Relaxed surfaces of GePbSn2Te4 (Pm)

Miller indices refer to the conventional cell with roughly a = 12.3 Å, b = 4.4 Å, c = 4.7 Å, beta = 90.3°. A slab's termination, or an adsorbate's site, needn't be the most stable one. Unless it was free, the lattice is the bulk crystal's, which may come from another functional.

A (100) slab (1 Ge, 1 Pb, 2 Sn and 4 Te atoms), relaxed in r2SCAN+rVV10 with the first 4 atoms held:
8
Lattice="4.3912 0 0 0 4.7239 0 0 0 23.686" pbc="T T F"
Te 0 2.351 10.088
Sn 2.196 4.35 10.41
Ge 0 0.674 13.346
Te 2.196 2.463 13.44
Sn 0 1.994 7.211
Te 2.196 4.702 7.472
Te 0 0.248 16.077
Pb 2.196 2.835 16.386

A (100) slab (1 Ge, 1 Pb, 2 Sn and 4 Te atoms), relaxed in r2SCAN+rVV10 with the first 4 atoms held:
8
Lattice="4.3912 0 0 0 4.7239 0 0 0 23.6958" pbc="T T F"
Te 0 0.18 9.905
Pb 2.196 2.799 10.34
Sn 0 2.002 13.286
Te 2.196 0.004 13.5
Ge 0 0.606 7.23
Te 2.196 2.408 7.328
Te 0 2.372 16.207
Sn 2.196 4.401 16.384

A (11-1) slab (4 Ge, 4 Pb, 8 Sn and 16 Te atoms), relaxed in r2SCAN+rVV10 with the first 9 atoms held:
32
Lattice="6.4497 0 0 -2.9162 12.6463 0 0 0 27.347" pbc="T T F"
Sn -1.299 12.485 12.901
Te 2.192 12.238 13.223
Te 0.602 5.811 13.422
Pb 4.015 6.275 13.478
Sn 1.937 9.397 13.742
Te -1.022 9.669 13.925
Te 3.696 3.266 13.98
Ge 0.89 3.277 14.38
Sn 5.077 0.674 16.007
Te 0.517 4.473 7.13
Pb 3.92 4.674 7.292
Te 3.583 1.795 7.95
Ge 0.779 1.946 8.123
Te -0.996 11.457 10.033
Pb 0.664 5.487 10.099
Sn 1.939 11.728 10.241
Te 3.747 5.115 10.314
Ge 4.042 2.415 10.657
Te 2.274 8.854 10.726
Te 0.385 2.504 10.821
Sn -1.212 8.785 11.06
Te 2.058 0.415 16.177
Pb 0.786 7.021 16.249
Te 3.818 6.645 16.585
Ge 4.116 3.946 16.7
Te 2.354 10.457 16.908
Te 0.454 4.08 16.983
Sn -1.091 10.329 17.236
Sn 1.764 1.349 19.008
Te 5.273 1.312 19.16
Sn 2.109 11.199 19.813
Te -0.881 11.243 20.028
